Relaxed structures: Fm-3m LaSe(100) on Pbcn Mo2C(101)

7 cells of LaSe(100) on 3 of Mo2C(101), with [013] along [1-1-1]; the film is strained by +3.2% and −4.6% in the plane and +0.4% along its normal. The learned potential PET-MAD placed the film on the substrate, for up to three pairs of terminations. DFT then relaxed up to 6 Å on each side of the interface, with the rest of the substrate held and the rest of the film rigid, and the same atoms of each slab alone.

The interface (42 C, 28 La, 84 Mo and 28 Se atoms), relaxed in r2SCAN+rVV10:
182
Lattice="6.0462 7.0287 0 -12.0925 7.0287 0 0 0 35.84" pbc="T T F"
C -2.17 1.522 6.538
C -8.216 8.551 6.538
C -2.17 8.551 6.538
Mo -3.774 2.809 6.683
Mo 2.272 2.809 6.683
Mo -3.774 9.838 6.683
Mo -0.677 2.997 6.758
C -6.76 5.011 6.812
C -0.713 5.011 6.812
Mo -6.723 10.025 6.758
Mo -0.677 10.025 6.758
C -6.76 12.04 6.812
Mo -6.91 7.04 7.201
Mo -0.863 7.04 7.201
Mo 5.183 7.04 7.201
Mo -9.688 7.233 7.323
Mo -3.642 7.233 7.323
Mo 2.405 7.233 7.323
Mo -8.36 4.959 8.224
Mo -2.313 4.959 8.224
Mo 3.733 4.959 8.224
Mo -5.319 4.918 8.34
Mo 0.727 4.918 8.34
Mo -5.319 11.947 8.34
C -3.778 3.468 8.556
C 2.268 3.468 8.556
C -11.366 6.984 8.559
C -5.32 6.984 8.559
C 0.727 6.984 8.559
C -3.778 10.497 8.556
Mo -2.253 1.981 8.832
Mo 0.693 2.04 8.796
Mo -8.299 9.009 8.832
Mo -2.253 9.009 8.832
Mo -5.353 9.069 8.796
Mo 0.693 9.069 8.796
Mo -9.813 6.823 10.016
Mo -3.767 6.823 10.016
Mo 2.279 6.823 10.016
Mo -6.807 6.833 10.052
Mo -0.76 6.833 10.052
Mo 5.286 6.833 10.052
C -0.75 1.877 10.329
C -8.326 5.369 10.282
C -2.28 5.369 10.282
C 3.767 5.369 10.282
C -6.796 8.906 10.329
C -0.75 8.906 10.329
Mo -3.765 3.92 10.604
Mo 2.281 3.92 10.604
Mo -6.775 3.964 10.577
Mo -0.728 3.964 10.577
Mo -3.765 10.949 10.604
Mo -6.775 10.993 10.577
Mo -2.286 1.744 11.753
Mo 0.737 1.71 11.79
Mo -5.31 8.739 11.79
Mo 0.737 8.739 11.79
Mo -8.333 8.772 11.753
Mo -2.286 8.772 11.753
C -5.307 3.792 12.051
C 0.74 3.792 12.051
C -9.809 7.306 12.051
C -3.763 7.306 12.051
C 2.284 7.306 12.051
C -5.307 10.821 12.051
Mo -8.333 5.84 12.348
Mo -2.286 5.84 12.348
Mo 3.76 5.84 12.348
Mo -5.31 5.874 12.311
Mo 0.737 5.874 12.311
Mo -5.31 12.902 12.311
Mo -0.724 3.632 13.538
Mo -3.757 3.682 13.511
Mo 2.289 3.691 13.51
Mo -6.802 10.67 13.528
Mo -3.763 10.674 13.475
Mo -0.719 10.661 13.516
C -2.242 2.228 13.848
C -6.814 5.717 13.779
C -0.757 5.721 13.765
C -8.345 9.237 13.835
C -2.265 9.234 13.79
C -6.763 12.738 13.826
Mo -6.808 7.797 14.033
Mo -0.715 7.806 14.002
Mo -0.731 0.76 14.092
Mo -9.851 7.8 14.115
Mo -3.773 7.796 14.078
Mo 2.361 7.786 14.097
Mo -8.38 5.552 15.205
Mo -5.285 5.595 15.221
Mo 0.717 5.581 15.24
Mo -2.262 5.602 15.26
Mo 3.821 5.569 15.345
C -5.353 7.66 15.516
C 0.809 7.668 15.468
C -3.842 11.123 15.502
Mo -5.381 12.56 15.458
C -3.76 4.17 15.632
C 2.268 4.154 15.584
C -11.448 7.644 15.645
Mo 0.779 9.733 15.75
Mo 0.736 2.704 15.827
Mo -5.408 9.698 15.842
Mo -2.263 9.676 15.827
Mo -2.281 2.713 15.925
Mo -8.406 9.655 15.9
Mo -3.645 7.584 16.748
Mo -9.729 7.347 16.787
Mo 2.481 7.513 16.755
Mo -0.781 7.636 16.756
Mo -6.913 7.428 16.888
Mo -6.757 4.556 17.156
Mo -0.735 0.621 17.253
Mo -0.706 4.698 17.325
C -0.693 2.655 17.38
C -2.147 6.24 17.431
C -6.91 9.401 17.427
C -0.651 9.569 17.379
Mo 2.08 4.937 17.47
Mo -3.835 5.045 17.518
C -8.342 5.914 17.454
C 3.869 6.053 17.488
Mo -3.609 11.352 17.488
Mo -6.859 11.454 17.506
La -9.523 9.393 19.193
La -5.453 8.589 19.445
La -2.119 3.184 19.609
La -1.266 7.406 19.688
Se 0.598 4.821 19.778
La -6.393 4.412 19.902
La 3.248 6.45 19.922
La -4.526 12.708 19.914
Se -0.198 0.982 20.015
Se -2.975 10.059 20.019
Se -3.8 5.792 20.159
Se 1.333 8.856 20.192
Se -7.065 11.072 20.186
Se -7.909 7.058 20.341
Se -2.004 3.393 22.947
Se -6.335 4.415 23.045
Se -1.152 7.416 22.976
Se -5.43 8.433 22.998
Se -9.774 9.457 22.988
La -0.265 0.909 23.099
La 0.581 4.9 23.06
La -3.733 5.901 23.123
Se 3.176 6.411 23.051
La 1.443 8.92 23.14
La -2.884 9.949 23.089
La -7.164 10.938 23.139
Se -4.576 12.465 23.053
La -8.032 6.964 23.199
Se -0.269 0.9 26.111
La -1.996 3.41 26.149
La -6.315 4.414 26.149
Se 0.595 4.916 26.111
Se -3.724 5.92 26.111
La 3.186 6.423 26.149
Se -8.042 6.925 26.111
La -1.133 7.427 26.149
La -5.451 8.431 26.149
Se 1.459 8.933 26.111
La -9.77 9.435 26.149
Se -2.86 9.937 26.111
Se -7.179 10.941 26.111
La -4.588 12.447 26.149
La -0.269 0.903 29.016
La 0.594 4.919 29.016
La -3.724 5.923 29.016
La -8.043 6.927 29.016
La 1.458 8.936 29.016
La -2.861 9.94 29.016
La -7.179 10.944 29.016
Se -1.997 3.413 29.312
Se -6.316 4.417 29.312
Se 3.186 6.425 29.312
Se -1.133 7.429 29.312
Se -5.452 8.434 29.312
Se -9.771 9.438 29.312
Se -4.588 12.45 29.312

The strained slab of Fm-3m LaSe(100) alone (28 La and 28 Se atoms), relaxed in r2SCAN+rVV10:
56
Lattice="6.0462 7.0287 0 -12.0925 7.0287 0 0 0 22.4" pbc="T T F"
Se -0.255 0.862 6.486
Se 0.608 4.878 6.486
Se -3.71 5.882 6.486
Se -8.029 6.887 6.486
Se 1.472 8.895 6.486
Se -2.846 9.899 6.486
Se -7.165 10.903 6.486
La -1.983 3.372 6.795
La -6.301 4.377 6.795
La 3.2 6.384 6.795
La -1.119 7.388 6.795
La -5.437 8.392 6.795
La -9.756 9.397 6.795
La -4.574 12.409 6.795
La -0.255 0.86 9.63
La 0.61 4.876 9.63
La -3.71 5.881 9.63
La -8.028 6.884 9.631
La 1.474 8.893 9.63
La -2.846 9.897 9.631
La -7.165 10.901 9.631
Se -1.982 3.371 9.72
Se -6.3 4.374 9.72
Se 3.201 6.383 9.72
Se -1.118 7.386 9.72
Se -5.437 8.391 9.72
Se -9.755 9.394 9.72
Se -4.573 12.407 9.72
Se -0.253 0.858 12.691
La -1.98 3.368 12.729
La -6.299 4.372 12.729
Se 0.611 4.874 12.691
Se -3.708 5.878 12.691
La 3.202 6.38 12.729
Se -8.026 6.882 12.691
La -1.117 7.384 12.729
La -5.435 8.389 12.729
Se 1.475 8.891 12.691
La -9.754 9.393 12.729
Se -2.844 9.895 12.691
Se -7.163 10.899 12.691
La -4.572 12.405 12.729
La -0.253 0.861 15.597
La 0.61 4.877 15.597
La -3.708 5.881 15.597
La -8.027 6.885 15.597
La 1.474 8.893 15.597
La -2.844 9.898 15.597
La -7.163 10.902 15.597
Se -1.981 3.371 15.892
Se -6.3 4.375 15.892
Se 3.201 6.383 15.892
Se -1.117 7.387 15.892
Se -5.436 8.391 15.892
Se -9.755 9.396 15.892
Se -4.572 12.408 15.892

The interface (42 C, 28 La, 84 Mo and 28 Se atoms), relaxed in r2SCAN+rVV10:
182
Lattice="6.0462 7.0287 0 -12.0925 7.0287 0 0 0 38.4" pbc="T T F"
Mo -8.6 5.167 7.499
Mo -2.553 5.167 7.499
Mo 3.493 5.166 7.499
C -2.245 1.568 8.29
Mo -3.702 3.003 8.304
Mo 2.345 3.003 8.304
C -6.758 5.082 8.308
C -0.711 5.082 8.308
C -8.291 8.597 8.29
C -2.245 8.597 8.29
Mo -3.702 10.032 8.304
C -6.758 12.111 8.308
Mo -0.698 2.973 8.39
Mo -6.744 10.002 8.39
Mo -0.698 10.002 8.39
Mo -9.68 7.131 8.86
Mo -6.907 7.107 8.874
Mo -3.634 7.131 8.86
Mo -0.861 7.107 8.874
Mo 2.413 7.131 8.86
Mo 5.185 7.107 8.874
Mo -5.377 4.881 9.888
Mo 0.67 4.881 9.888
Mo -5.377 11.909 9.888
Mo -8.302 4.874 9.974
Mo -2.255 4.874 9.974
Mo 3.791 4.874 9.974
C -11.327 6.957 10.175
C -5.281 6.957 10.175
C 0.766 6.957 10.175
C -3.815 3.448 10.264
C 2.231 3.448 10.264
C -3.815 10.476 10.264
Mo 0.66 2.024 10.443
Mo -5.386 9.053 10.443
Mo 0.66 9.053 10.443
Mo -2.287 1.977 10.527
Mo -8.334 9.006 10.527
Mo -2.287 9.006 10.527
Mo -9.813 6.833 11.663
Mo -6.774 6.814 11.688
Mo -3.767 6.833 11.663
Mo -0.728 6.814 11.688
Mo 2.279 6.833 11.663
Mo 5.319 6.814 11.688
C -0.75 1.864 11.986
C -8.326 5.397 12.001
C -2.28 5.397 12.001
C 3.766 5.397 12.001
C -6.797 8.893 11.986
C -0.75 8.893 11.986
Mo -3.762 3.93 12.283
Mo 2.284 3.93 12.283
Mo -6.789 3.953 12.253
Mo -0.743 3.953 12.253
Mo -6.789 10.982 12.253
Mo -3.762 10.958 12.283
Mo -2.286 1.744 13.422
Mo -8.333 8.772 13.422
Mo -2.286 8.772 13.422
Mo 0.737 1.71 13.459
Mo -5.31 8.739 13.459
Mo 0.737 8.739 13.459
C -5.307 3.792 13.719
C 0.74 3.792 13.719
C -9.809 7.306 13.719
C -3.763 7.306 13.719
C 2.284 7.306 13.719
C -5.307 10.821 13.719
Mo -8.34 5.846 14.038
Mo -2.287 5.832 14.033
Mo 3.756 5.849 14.031
Mo -5.308 5.875 13.964
Mo 0.724 5.875 13.992
Mo -5.312 12.902 13.983
Mo -0.72 3.639 15.225
Mo -3.731 3.689 15.171
Mo 2.279 3.669 15.174
Mo -6.765 10.676 15.215
Mo -3.717 10.713 15.175
Mo -0.697 10.684 15.221
C -2.273 2.198 15.471
C -6.788 5.724 15.483
C -0.733 5.7 15.533
C -8.323 9.247 15.478
C -2.221 9.258 15.481
C -6.793 12.741 15.515
Mo -0.726 0.759 15.716
Mo -6.777 7.802 15.671
Mo -3.708 7.797 15.748
Mo -0.712 7.797 15.712
Mo -9.855 7.799 15.763
Mo 2.247 7.779 15.757
Mo -2.32 5.545 16.98
Mo 3.686 5.534 16.962
Mo -8.322 5.567 17.004
Mo -5.269 5.556 16.95
Mo -5.27 12.584 16.994
Mo 0.683 5.52 17.095
C -5.235 7.666 17.131
C -11.363 7.643 17.242
C 2.213 4.114 17.29
C 0.684 7.635 17.266
C -3.729 11.144 17.267
C -3.792 4.145 17.364
Mo -5.314 9.749 17.355
Mo 0.755 9.743 17.353
Mo -2.349 2.657 17.492
Mo 0.723 2.706 17.543
Mo -8.435 9.666 17.497
Mo -2.199 9.696 17.533
Mo -9.636 7.485 18.435
Mo 2.451 7.485 18.388
Mo -3.532 7.614 18.375
Mo -6.829 7.658 18.409
Mo -0.833 0.513 18.566
Mo -6.893 11.671 18.797
Mo -0.616 7.724 18.858
C -6.769 9.636 18.949
C -0.847 2.528 19.008
Mo -0.932 4.59 19.035
C -2.231 6.234 19.022
C -0.516 9.809 18.995
Mo -6.614 4.816 19.056
C 3.753 6.059 19.158
C -8.157 6.181 19.169
La -3.609 11.241 19.89
La -4.065 2.799 20.585
La 1.467 5.777 20.841
La 0.319 1.909 21.186
La -3.091 6.865 21.341
La -7.467 7.718 21.307
Se -5.727 5.157 21.632
Se -0.355 8.117 21.612
Se -1.382 4.374 21.723
La -6.792 12.011 21.7
Se -10.194 6.439 21.926
Se 3.718 7.578 21.931
Se -4.96 9.377 21.909
Se -9.179 10.271 21.858
Se -3.149 6.84 24.642
Se 0.288 1.816 24.693
Se -4.025 2.847 24.712
La -1.421 4.329 24.738
La -5.752 5.311 24.702
Se 1.165 5.826 24.683
Se -7.465 7.834 24.67
La -0.536 8.344 24.652
Se -2.275 10.845 24.739
La -10.051 6.327 24.824
La 3.712 7.379 24.84
La -4.862 9.354 24.807
La -9.228 10.344 24.811
Se -6.63 11.87 24.758
La 0.303 1.819 27.827
La -4.015 2.823 27.827
Se -1.424 4.329 27.789
Se -5.743 5.333 27.789
La 1.167 5.835 27.827
Se -10.061 6.337 27.789
La -3.151 6.839 27.827
Se 3.759 7.341 27.789
La -7.47 7.843 27.827
Se -0.56 8.345 27.789
Se -4.879 9.349 27.789
Se -9.198 10.354 27.789
La -2.288 10.856 27.827
La -6.606 11.86 27.827
La -1.425 4.332 30.695
La -5.743 5.336 30.695
La -10.062 6.34 30.695
La 3.758 7.344 30.695
La -0.561 8.348 30.695
La -4.879 9.352 30.695
La -9.198 10.356 30.695
Se 0.303 1.822 30.99
Se -4.016 2.826 30.99
Se 1.167 5.838 30.99
Se -3.152 6.842 30.99
Se -7.471 7.846 30.99
Se -2.288 10.858 30.99
Se -6.607 11.863 30.99

The interface (42 C, 28 La, 84 Mo and 28 Se atoms), relaxed in r2SCAN+rVV10:
182
Lattice="6.0462 7.0287 0 -12.0925 7.0287 0 0 0 36" pbc="T T F"
C -2.142 1.471 6.504
C -8.188 8.5 6.504
C -2.142 8.5 6.504
Mo -0.73 2.897 6.675
C -6.728 4.933 6.713
C -0.682 4.933 6.713
Mo -6.776 9.925 6.675
Mo -0.73 9.925 6.675
C -6.728 11.961 6.713
Mo -6.812 6.962 7.048
Mo -0.766 6.962 7.048
Mo 5.28 6.962 7.048
Mo -9.61 7.22 7.189
Mo -3.564 7.22 7.189
Mo 2.482 7.22 7.189
Mo -8.371 4.948 8.114
Mo -2.325 4.948 8.114
Mo 3.721 4.948 8.114
Mo -5.294 4.888 8.24
Mo 0.752 4.888 8.24
Mo -5.294 11.917 8.24
C -3.797 3.489 8.314
C 2.249 3.489 8.314
C -3.797 10.518 8.314
C -11.332 6.982 8.405
C -5.286 6.982 8.405
C 0.76 6.982 8.405
Mo -2.307 2.062 8.62
Mo 0.732 2.062 8.623
Mo -8.353 9.091 8.62
Mo -5.314 9.091 8.623
Mo -2.307 9.091 8.62
Mo 0.732 9.091 8.623
Mo -9.819 6.817 9.857
Mo -6.807 6.837 9.889
Mo -3.772 6.817 9.857
Mo -0.761 6.837 9.889
Mo 2.274 6.817 9.857
Mo 5.285 6.837 9.889
C -0.757 1.879 10.126
C -8.315 5.366 10.139
C -2.269 5.366 10.139
C 3.777 5.366 10.139
C -6.803 8.908 10.126
C -0.757 8.908 10.126
Mo -6.748 3.959 10.392
Mo -0.702 3.959 10.392
Mo -6.748 10.988 10.392
Mo -3.753 3.913 10.464
Mo 2.293 3.913 10.464
Mo -3.753 10.941 10.464
Mo -2.286 1.744 11.589
Mo 0.737 1.71 11.626
Mo -5.31 8.739 11.626
Mo 0.737 8.739 11.626
Mo -8.333 8.772 11.589
Mo -2.286 8.772 11.589
C -5.307 3.792 11.886
C 0.74 3.792 11.886
C -9.809 7.306 11.886
C -3.763 7.306 11.886
C 2.284 7.306 11.886
C -5.307 10.821 11.886
Mo -5.31 5.874 12.147
Mo 0.737 5.874 12.147
Mo -5.31 12.902 12.147
Mo -8.333 5.84 12.184
Mo -2.286 5.84 12.184
Mo 3.76 5.84 12.184
Mo 2.273 3.635 13.333
Mo -3.781 10.655 13.328
Mo -3.793 3.642 13.35
Mo -0.741 3.63 13.354
Mo -6.793 10.661 13.359
Mo -0.732 10.655 13.378
C -2.286 2.181 13.584
C -6.784 5.715 13.641
C -0.764 5.706 13.633
C -8.32 9.202 13.634
C -2.281 9.2 13.6
C -6.803 12.734 13.648
Mo -0.741 0.748 13.894
Mo -9.817 7.771 13.925
Mo -6.764 7.797 13.93
Mo -0.725 7.785 13.895
Mo 2.253 7.785 13.924
Mo -3.773 7.75 13.971
Mo -8.306 5.571 15.116
Mo -2.321 5.594 15.104
Mo 0.715 5.574 15.106
Mo -5.373 5.539 15.194
Mo 3.784 5.606 15.156
Mo -5.378 12.569 15.168
C -3.802 11.172 15.326
C -3.821 4.143 15.4
C 2.265 4.178 15.373
C -11.342 7.621 15.386
C 0.759 7.646 15.412
C -5.277 7.644 15.459
Mo -2.279 2.674 15.588
Mo -2.256 9.698 15.618
Mo 0.772 2.657 15.687
Mo -5.338 9.729 15.731
Mo 0.694 9.716 15.712
Mo -8.253 9.789 15.655
Mo -9.702 7.48 16.719
Mo -0.856 7.463 16.72
Mo 5.194 7.521 16.716
Mo -6.846 7.515 16.808
Mo 2.394 7.538 16.755
Mo -3.719 7.418 16.859
Mo -0.667 4.573 17.076
C -0.733 2.524 17.173
Mo -6.873 4.579 17.284
Mo 2.222 4.614 17.342
C -2.235 5.981 17.343
C -8.326 6.069 17.349
C -0.783 9.5 17.258
C -6.859 9.568 17.324
Mo -3.737 11.601 17.279
Mo -6.792 11.682 17.335
Mo -3.729 4.554 17.413
C 3.742 6.068 17.411
Mo -8.854 9.307 18.138
Mo -2.567 2.444 18.177
Mo -2.62 9.472 18.187
La -5.294 9.597 19.41
La 0.106 8.87 19.597
La -5.489 6 19.82
La -10.057 6.596 19.814
La -1.166 5.022 19.935
La 4.025 7.556 19.895
Se -1.899 11.21 20.126
Se -3.693 3.583 20.26
Se -2.847 7.661 20.278
Se -6.512 12.124 20.307
Se 0.434 2.179 20.424
Se -7.65 8.162 20.407
La 2.939 3.775 20.465
Se 1.401 6.312 20.48
Se -1.241 4.767 23.223
Se -5.555 5.76 23.162
Se -9.91 6.712 23.204
Se 3.917 7.75 23.223
Se -0.348 8.787 23.208
Se -4.729 9.768 23.184
La -2.101 11.252 23.234
La 0.445 2.206 23.347
La -3.825 3.275 23.33
La -2.97 7.308 23.27
Se 3.036 3.721 23.413
La 1.328 6.276 23.409
La -7.313 8.23 23.368
La -6.443 12.245 23.353
Se 0.477 2.233 26.331
Se -3.842 3.237 26.331
Se 1.34 6.249 26.331
Se -2.978 7.253 26.331
Se -7.297 8.258 26.331
Se -2.115 11.27 26.331
Se -6.433 12.274 26.331
La 3.068 3.739 26.369
La -1.251 4.743 26.369
La -5.57 5.747 26.369
La -9.889 6.751 26.369
La 3.931 7.755 26.369
La -0.387 8.76 26.369
La -4.706 9.764 26.369
La 0.476 2.236 29.237
La -3.843 3.24 29.237
La 1.34 6.252 29.237
La -2.979 7.256 29.237
La -7.298 8.26 29.237
La -2.115 11.273 29.237
La -6.434 12.277 29.237
Se 3.067 3.742 29.532
Se -1.252 4.746 29.532
Se -5.571 5.75 29.532
Se -9.889 6.754 29.532
Se 3.931 7.758 29.532
Se -0.388 8.762 29.532
Se -4.707 9.767 29.532
